Relaxed surfaces of NbMn3Pd12 (P4/mmm)

Miller indices refer to the conventional cell with roughly a = 5.5 Å, c = 7.9 Å. A slab's termination, or an adsorbate's site, needn't be the most stable one. Unless it was free, the lattice is the bulk crystal's, which may come from another functional.

A (101) slab (12 Mn, 4 Nb and 48 Pd atoms), relaxed in r2SCAN with the first 32 atoms held:
64
Lattice="11.0342 0 0 5.3513 9.6497 0 0 0 21.5944" pbc="T T F"
Pd 4.178 0.845 6.182
Pd 9.703 0.834 6.191
Pd 1.45 0.858 6.173
Pd 2.767 3.246 6.184
Pd 5.536 3.261 6.177
Pd 8.273 3.262 6.198
Mn 11.046 3.259 6.219
Pd 6.862 5.659 6.191
Pd 9.643 5.683 6.173
Pd 12.371 5.67 6.182
Pd 5.432 8.087 6.198
Mn 8.205 8.084 6.219
Pd 10.96 8.071 6.184
Pd 13.729 8.086 6.177
Mn 6.972 0.862 6.256
Mn 4.13 5.687 6.256
Nb 2.841 1.673 8.419
Pd 5.581 1.666 8.429
Pd 8.359 1.673 8.419
Pd 11.136 1.681 8.409
Pd 4.164 4.072 8.429
Mn 6.938 4.086 8.419
Pd 9.712 4.099 8.409
Pd 12.455 4.086 8.419
Pd 5.517 6.498 8.419
Pd 8.295 6.505 8.409
Nb 11.034 6.498 8.419
Pd 13.773 6.491 8.429
Pd 6.871 8.924 8.409
Pd 9.613 8.911 8.419
Pd 12.356 8.897 8.429
Mn 15.131 8.911 8.419
Pd 0.169 0.097 10.703
Pd 2.946 0.103 10.662
Mn 5.683 0.097 10.724
Pd 8.423 0.096 10.664
Pd 1.519 2.52 10.659
Pd 4.256 2.507 10.711
Pd 7.009 2.498 10.662
Mn 9.801 2.522 10.699
Mn 2.842 4.922 10.724
Pd 5.582 4.921 10.664
Pd 8.361 4.922 10.703
Pd 11.139 4.928 10.662
Pd 4.168 7.323 10.662
Mn 6.96 7.347 10.699
Pd 9.712 7.345 10.659
Pd 12.449 7.332 10.711
Nb 5.712 3.365 12.697
Nb 13.904 8.189 12.697
Mn 1.587 0.925 12.86
Pd 9.824 0.9 12.948
Pd 8.401 3.321 12.944
Pd 11.188 3.336 12.939
Pd 6.983 5.725 12.948
Mn 9.78 5.75 12.86
Pd 5.56 8.146 12.944
Pd 8.347 8.161 12.939
Pd 7.096 0.928 12.985
Pd 4.383 0.964 12.955
Pd 2.968 3.367 12.956
Pd 4.255 5.753 12.985
Pd 12.575 5.789 12.955
Pd 11.161 8.192 12.956

A (101) slab (12 Mn, 4 Nb and 48 Pd atoms), relaxed in r2SCAN with the first 32 atoms held:
64
Lattice="11.0342 0 0 5.3513 9.6497 0 0 0 21.5944" pbc="T T F"
Pd 7.099 0.929 6.095
Pd 9.832 0.905 6.144
Pd 8.407 3.327 6.149
Pd 6.991 5.73 6.144
Pd 4.258 5.754 6.095
Pd 5.566 8.152 6.149
Mn 1.585 0.925 6.234
Pd 4.387 0.966 6.162
Pd 11.187 3.337 6.162
Pd 2.972 3.37 6.16
Mn 9.778 5.75 6.234
Pd 12.58 5.79 6.162
Pd 8.345 8.162 6.162
Pd 11.164 8.195 6.16
Nb 5.7 3.359 6.376
Nb 13.893 8.184 6.376
Pd 0.166 0.098 8.413
Pd 2.936 0.109 8.429
Mn 5.683 0.098 8.413
Pd 8.43 0.086 8.397
Pd 1.519 2.515 8.429
Pd 4.262 2.51 8.413
Pd 7.005 2.505 8.397
Mn 9.779 2.51 8.413
Mn 2.841 4.922 8.413
Pd 5.588 4.911 8.397
Pd 8.359 4.922 8.413
Pd 11.129 4.934 8.429
Pd 4.164 7.33 8.397
Mn 6.938 7.335 8.413
Pd 9.712 7.34 8.429
Pd 12.455 7.335 8.413
Pd 5.576 1.679 10.655
Pd 8.373 1.682 10.668
Pd 11.142 1.684 10.663
Pd 4.17 4.062 10.657
Mn 6.936 4.084 10.698
Pd 9.717 4.103 10.664
Pd 12.465 4.092 10.686
Pd 5.532 6.506 10.668
Pd 8.301 6.509 10.663
Pd 13.769 6.504 10.655
Pd 6.875 8.927 10.664
Pd 9.623 8.917 10.686
Pd 12.363 8.887 10.657
Mn 15.129 8.908 10.698
Nb 2.824 1.667 10.759
Nb 11.017 6.492 10.759
Mn 6.979 0.868 12.819
Mn 4.138 5.692 12.819
Pd 4.188 0.848 12.933
Pd 9.708 0.84 12.901
Pd 1.45 0.858 12.93
Pd 2.773 3.255 12.933
Pd 5.54 3.264 12.924
Pd 8.28 3.264 12.895
Mn 11.048 3.26 12.864
Pd 6.867 5.665 12.901
Pd 9.643 5.683 12.93
Pd 12.381 5.673 12.933
Pd 5.439 8.089 12.895
Mn 8.206 8.085 12.864
Pd 10.966 8.08 12.933
Pd 13.733 8.089 12.924

A (101) slab with C added as an adsorbate (1 C, 12 Mn, 4 Nb and 48 Pd atoms, net moment 1.4 μB), relaxed in r2SCAN with the first 32 atoms held:
65
Lattice="11.0342 0 0 5.3513 9.6497 0 0 0 21.5944" pbc="T T F"
Pd 7.099 0.929 6.095
Pd 9.832 0.905 6.144
Pd 8.407 3.327 6.149
Pd 6.991 5.73 6.144
Pd 4.258 5.754 6.095
Pd 5.566 8.152 6.149
Mn 1.585 0.925 6.234
Pd 4.387 0.966 6.162
Pd 11.187 3.337 6.162
Pd 2.972 3.37 6.16
Mn 9.778 5.75 6.234
Pd 12.58 5.79 6.162
Pd 8.345 8.162 6.162
Pd 11.164 8.195 6.16
Nb 5.7 3.359 6.376
Nb 13.893 8.184 6.376
Pd 0.166 0.098 8.413
Pd 2.936 0.109 8.429
Mn 5.683 0.098 8.413
Pd 8.43 0.086 8.397
Pd 1.519 2.515 8.429
Pd 4.262 2.51 8.413
Pd 7.005 2.505 8.397
Mn 9.779 2.51 8.413
Mn 2.841 4.922 8.413
Pd 5.588 4.911 8.397
Pd 8.359 4.922 8.413
Pd 11.129 4.934 8.429
Pd 4.164 7.33 8.397
Mn 6.938 7.335 8.413
Pd 9.712 7.34 8.429
Pd 12.455 7.335 8.413
Pd 13.771 6.507 10.647
Nb 2.823 1.66 10.737
Pd 5.582 1.68 10.65
Pd 8.379 1.687 10.666
Pd 11.15 1.687 10.664
Pd 4.179 4.062 10.652
Mn 6.94 4.082 10.693
Pd 9.721 4.111 10.666
Pd 12.475 4.096 10.688
Pd 5.526 6.509 10.685
Pd 8.288 6.507 10.681
Nb 11.01 6.494 10.736
Pd 6.866 8.92 10.684
Pd 9.63 8.921 10.678
Pd 12.369 8.89 10.654
Mn 15.124 8.92 10.686
Mn 6.99 0.872 12.82
Mn 4.014 5.62 12.804
Pd 1.472 0.889 12.934
Pd 4.206 0.861 12.928
Pd 9.725 0.857 12.898
Pd 2.785 3.257 12.932
Pd 5.568 3.254 12.913
Pd 8.309 3.261 12.895
Mn 11.065 3.269 12.864
Pd 9.678 5.686 12.934
Pd 12.386 5.68 12.931
Mn 8.283 8.128 12.867
Pd 10.987 8.087 12.93
Pd 13.744 8.111 12.909
Pd 6.96 5.648 12.983
Pd 5.484 8.172 12.992
C 5.42 6.435 13.738

A (101) slab with C added as an adsorbate (1 C, 12 Mn, 4 Nb and 48 Pd atoms, net moment 1 μB), relaxed in r2SCAN with the first 32 atoms held:
65
Lattice="11.0342 0 0 5.3513 9.6497 0 0 0 21.5944" pbc="T T F"
Pd 7.099 0.929 6.095
Pd 9.832 0.905 6.144
Pd 8.407 3.327 6.149
Pd 6.991 5.73 6.144
Pd 4.258 5.754 6.095
Pd 5.566 8.152 6.149
Mn 1.585 0.925 6.234
Pd 4.387 0.966 6.162
Pd 11.187 3.337 6.162
Pd 2.972 3.37 6.16
Mn 9.778 5.75 6.234
Pd 12.58 5.79 6.162
Pd 8.345 8.162 6.162
Pd 11.164 8.195 6.16
Nb 5.7 3.359 6.376
Nb 13.893 8.184 6.376
Pd 0.166 0.098 8.413
Pd 2.936 0.109 8.429
Mn 5.683 0.098 8.413
Pd 8.43 0.086 8.397
Pd 1.519 2.515 8.429
Pd 4.262 2.51 8.413
Pd 7.005 2.505 8.397
Mn 9.779 2.51 8.413
Mn 2.841 4.922 8.413
Pd 5.588 4.911 8.397
Pd 8.359 4.922 8.413
Pd 11.129 4.934 8.429
Pd 4.164 7.33 8.397
Mn 6.938 7.335 8.413
Pd 9.712 7.34 8.429
Pd 12.455 7.335 8.413
Nb 2.824 1.678 10.75
Pd 5.591 1.691 10.674
Pd 8.378 1.679 10.665
Pd 11.142 1.694 10.659
Pd 4.173 4.07 10.663
Mn 6.951 4.084 10.673
Pd 9.714 4.11 10.666
Pd 12.464 4.104 10.683
Pd 5.535 6.504 10.671
Pd 8.297 6.518 10.673
Nb 11.013 6.502 10.737
Pd 13.777 6.508 10.653
Pd 6.874 8.928 10.666
Pd 9.625 8.928 10.68
Pd 12.361 8.89 10.654
Mn 15.133 8.913 10.692
Mn 7.004 0.836 12.829
Pd 4.179 0.835 12.935
Pd 9.724 0.844 12.895
Pd 1.453 0.868 12.933
Pd 8.292 3.249 12.886
Pd 2.743 3.265 12.93
Mn 11.048 3.267 12.859
Pd 9.651 5.685 12.928
Pd 12.373 5.689 12.929
Mn 4.02 5.791 12.87
Pd 5.443 8.11 12.895
Mn 8.221 8.129 12.87
Pd 10.96 8.086 12.931
Pd 13.724 8.114 12.922
Pd 5.503 3.197 12.996
Pd 6.93 5.717 12.962
C 5.463 4.891 13.793

A (101) slab with C added as an adsorbate (1 C, 12 Mn, 4 Nb and 48 Pd atoms, net moment 1 μB), relaxed in r2SCAN with the first 32 atoms held:
65
Lattice="11.0342 0 0 5.3513 9.6497 0 0 0 21.5944" pbc="T T F"
Pd 4.178 0.845 6.182
Pd 9.703 0.834 6.191
Pd 1.45 0.858 6.173
Pd 2.767 3.246 6.184
Pd 5.536 3.261 6.177
Pd 8.273 3.262 6.198
Mn 11.046 3.259 6.219
Pd 6.862 5.659 6.191
Pd 9.643 5.683 6.173
Pd 12.371 5.67 6.182
Pd 5.432 8.087 6.198
Mn 8.205 8.084 6.219
Pd 10.96 8.071 6.184
Pd 13.729 8.086 6.177
Mn 6.972 0.862 6.256
Mn 4.13 5.687 6.256
Nb 2.841 1.673 8.419
Pd 5.581 1.666 8.429
Pd 8.359 1.673 8.419
Pd 11.136 1.681 8.409
Pd 4.164 4.072 8.429
Mn 6.938 4.086 8.419
Pd 9.712 4.099 8.409
Pd 12.455 4.086 8.419
Pd 5.517 6.498 8.419
Pd 8.295 6.505 8.409
Nb 11.034 6.498 8.419
Pd 13.773 6.491 8.429
Pd 6.871 8.924 8.409
Pd 9.613 8.911 8.419
Pd 12.356 8.897 8.429
Mn 15.131 8.911 8.419
Pd 0.149 0.111 10.696
Pd 2.921 0.116 10.668
Mn 5.689 0.089 10.694
Pd 8.414 0.097 10.67
Pd 1.524 2.53 10.659
Pd 4.273 2.497 10.722
Pd 7.011 2.505 10.667
Mn 9.797 2.532 10.696
Mn 2.851 4.917 10.721
Pd 5.582 4.922 10.655
Pd 8.361 4.939 10.709
Pd 11.137 4.938 10.65
Pd 4.164 7.324 10.665
Pd 12.446 7.33 10.698
Mn 6.935 7.354 10.669
Pd 9.695 7.363 10.685
Nb 5.721 3.412 12.719
Nb 13.89 8.194 12.703
Pd 9.797 0.936 12.943
Mn 1.427 1.042 12.859
Pd 11.174 3.368 12.942
Mn 9.831 5.71 12.863
Pd 6.976 5.754 12.94
Pd 12.602 5.775 12.939
Pd 4.426 0.955 12.982
Pd 7.092 0.956 12.968
Pd 8.393 3.347 12.954
Pd 2.976 3.361 12.963
Pd 4.269 5.746 12.983
Pd 8.35 8.073 13.025
Pd 5.522 8.177 12.953
Pd 11.212 8.179 12.953
C 2.85 0.192 13.716

A (101) slab with CH3 added as an adsorbate (1 C, 3 H, 12 Mn, 4 Nb and 48 Pd atoms, net moment 0.5 μB), relaxed in r2SCAN with the first 32 atoms held:
68
Lattice="11.0342 0 0 5.3513 9.6497 0 0 0 21.5944" pbc="T T F"
Pd 7.099 0.929 6.095
Pd 9.832 0.905 6.144
Pd 8.407 3.327 6.149
Pd 6.991 5.73 6.144
Pd 4.258 5.754 6.095
Pd 5.566 8.152 6.149
Mn 1.585 0.925 6.234
Pd 4.387 0.966 6.162
Pd 11.187 3.337 6.162
Pd 2.972 3.37 6.16
Mn 9.778 5.75 6.234
Pd 12.58 5.79 6.162
Pd 8.345 8.162 6.162
Pd 11.164 8.195 6.16
Nb 5.7 3.359 6.376
Nb 13.893 8.184 6.376
Pd 0.166 0.098 8.413
Pd 2.936 0.109 8.429
Mn 5.683 0.098 8.413
Pd 8.43 0.086 8.397
Pd 1.519 2.515 8.429
Pd 4.262 2.51 8.413
Pd 7.005 2.505 8.397
Mn 9.779 2.51 8.413
Mn 2.841 4.922 8.413
Pd 5.588 4.911 8.397
Pd 8.359 4.922 8.413
Pd 11.129 4.934 8.429
Pd 4.164 7.33 8.397
Mn 6.938 7.335 8.413
Pd 9.712 7.34 8.429
Pd 12.455 7.335 8.413
Pd 13.77 6.508 10.648
Pd 5.595 1.677 10.661
Pd 8.371 1.681 10.688
Pd 11.143 1.685 10.661
Pd 4.175 4.063 10.651
Mn 6.941 4.087 10.691
Pd 9.718 4.104 10.664
Pd 12.467 4.094 10.682
Pd 5.535 6.508 10.67
Pd 8.306 6.513 10.659
Pd 6.882 8.931 10.661
Pd 9.633 8.922 10.678
Pd 12.372 8.905 10.663
Mn 15.138 8.909 10.689
Nb 2.833 1.666 10.756
Nb 11.02 6.501 10.756
Mn 4.145 5.698 12.815
Pd 9.725 0.844 12.889
Pd 1.462 0.864 12.931
Pd 4.199 0.864 12.917
Mn 6.996 0.883 12.939
Pd 2.771 3.263 12.934
Pd 5.536 3.299 12.905
Pd 8.292 3.278 12.887
Mn 11.054 3.264 12.862
Pd 6.882 5.684 12.901
Pd 9.652 5.691 12.93
Pd 12.386 5.668 12.933
Pd 5.462 8.093 12.895
Mn 8.224 8.096 12.855
Pd 10.985 8.083 12.917
Pd 13.761 8.07 12.904
C 6.792 0.764 14.964
H 5.866 0.243 15.229
H 7.646 0.215 15.366
H 6.769 1.776 15.375

A (101) slab with CH3 added as an adsorbate (1 C, 3 H, 12 Mn, 4 Nb and 48 Pd atoms, net moment 0.6 μB), relaxed in r2SCAN with the first 32 atoms held:
68
Lattice="11.0342 0 0 5.3513 9.6497 0 0 0 21.5944" pbc="T T F"
Pd 4.178 0.845 6.182
Pd 9.703 0.834 6.191
Pd 1.45 0.858 6.173
Pd 2.767 3.246 6.184
Pd 5.536 3.261 6.177
Pd 8.273 3.262 6.198
Mn 11.046 3.259 6.219
Pd 6.862 5.659 6.191
Pd 9.643 5.683 6.173
Pd 12.371 5.67 6.182
Pd 5.432 8.087 6.198
Mn 8.205 8.084 6.219
Pd 10.96 8.071 6.184
Pd 13.729 8.086 6.177
Mn 6.972 0.862 6.256
Mn 4.13 5.687 6.256
Nb 2.841 1.673 8.419
Pd 5.581 1.666 8.429
Pd 8.359 1.673 8.419
Pd 11.136 1.681 8.409
Pd 4.164 4.072 8.429
Mn 6.938 4.086 8.419
Pd 9.712 4.099 8.409
Pd 12.455 4.086 8.419
Pd 5.517 6.498 8.419
Pd 8.295 6.505 8.409
Nb 11.034 6.498 8.419
Pd 13.773 6.491 8.429
Pd 6.871 8.924 8.409
Pd 9.613 8.911 8.419
Pd 12.356 8.897 8.429
Mn 15.131 8.911 8.419
Pd 0.169 0.096 10.703
Pd 2.946 0.1 10.655
Mn 5.68 0.091 10.718
Pd 8.421 0.093 10.662
Pd 1.518 2.521 10.651
Pd 4.257 2.506 10.71
Pd 7.012 2.499 10.663
Mn 9.8 2.519 10.693
Mn 2.836 4.921 10.721
Pd 5.585 4.922 10.666
Pd 8.364 4.922 10.716
Pd 11.122 4.933 10.672
Pd 4.166 7.322 10.659
Mn 6.954 7.346 10.692
Pd 9.709 7.328 10.669
Pd 12.446 7.329 10.704
Nb 5.701 3.358 12.695
Nb 13.896 8.181 12.694
Mn 1.581 0.922 12.853
Pd 9.815 0.889 12.947
Pd 8.391 3.31 12.941
Pd 11.192 3.309 12.923
Pd 6.971 5.718 12.943
Pd 12.566 5.782 12.94
Pd 5.546 8.144 12.943
Pd 8.326 8.177 12.922
Pd 11.153 8.185 12.942
Pd 7.086 0.917 12.979
Pd 4.376 0.965 12.952
Pd 2.968 3.359 12.955
Pd 4.241 5.749 12.982
Mn 9.753 5.736 12.984
C 9.631 5.714 15.016
H 9.532 4.69 15.381
H 10.579 6.139 15.36
H 8.8 6.321 15.378

A (101) slab with CH3 added as an adsorbate (1 C, 3 H, 12 Mn, 4 Nb and 48 Pd atoms, net moment 0.2 μB), relaxed in r2SCAN with the first 32 atoms held:
68
Lattice="11.0342 0 0 5.3513 9.6497 0 0 0 21.5944" pbc="T T F"
Pd 4.178 0.845 6.182
Pd 9.703 0.834 6.191
Pd 1.45 0.858 6.173
Pd 2.767 3.246 6.184
Pd 5.536 3.261 6.177
Pd 8.273 3.262 6.198
Mn 11.046 3.259 6.219
Pd 6.862 5.659 6.191
Pd 9.643 5.683 6.173
Pd 12.371 5.67 6.182
Pd 5.432 8.087 6.198
Mn 8.205 8.084 6.219
Pd 10.96 8.071 6.184
Pd 13.729 8.086 6.177
Mn 6.972 0.862 6.256
Mn 4.13 5.687 6.256
Nb 2.841 1.673 8.419
Pd 5.581 1.666 8.429
Pd 8.359 1.673 8.419
Pd 11.136 1.681 8.409
Pd 4.164 4.072 8.429
Mn 6.938 4.086 8.419
Pd 9.712 4.099 8.409
Pd 12.455 4.086 8.419
Pd 5.517 6.498 8.419
Pd 8.295 6.505 8.409
Nb 11.034 6.498 8.419
Pd 13.773 6.491 8.429
Pd 6.871 8.924 8.409
Pd 9.613 8.911 8.419
Pd 12.356 8.897 8.429
Mn 15.131 8.911 8.419
Pd 1.527 2.505 10.647
Pd 7.006 2.495 10.648
Pd 4.171 7.318 10.649
Pd 0.165 0.092 10.705
Pd 2.929 0.061 10.697
Mn 5.679 0.092 10.721
Pd 8.412 0.091 10.674
Pd 4.251 2.483 10.71
Mn 9.8 2.51 10.69
Mn 2.839 4.914 10.719
Pd 5.577 4.917 10.685
Pd 8.354 4.925 10.698
Pd 11.128 4.917 10.665
Mn 6.954 7.325 10.695
Pd 9.724 7.329 10.657
Pd 12.452 7.32 10.706
Nb 5.722 3.332 12.697
Nb 13.933 8.162 12.694
Mn 1.563 0.935 12.856
Pd 8.424 3.312 12.916
Pd 11.194 3.311 12.933
Mn 9.776 5.751 12.866
Pd 12.544 5.759 12.947
Pd 5.57 8.146 12.937
Pd 4.357 0.939 12.959
Pd 9.8 0.884 12.956
Pd 7.061 0.972 12.991
Pd 2.98 3.362 12.956
Pd 6.947 5.694 12.969
Pd 4.206 5.78 12.981
Pd 8.404 8.117 13.003
Pd 11.223 8.2 12.956
C 8.43 6.873 14.735
H 7.541 6.288 15.022
H 9.311 6.278 15.02
H 8.442 7.76 15.378
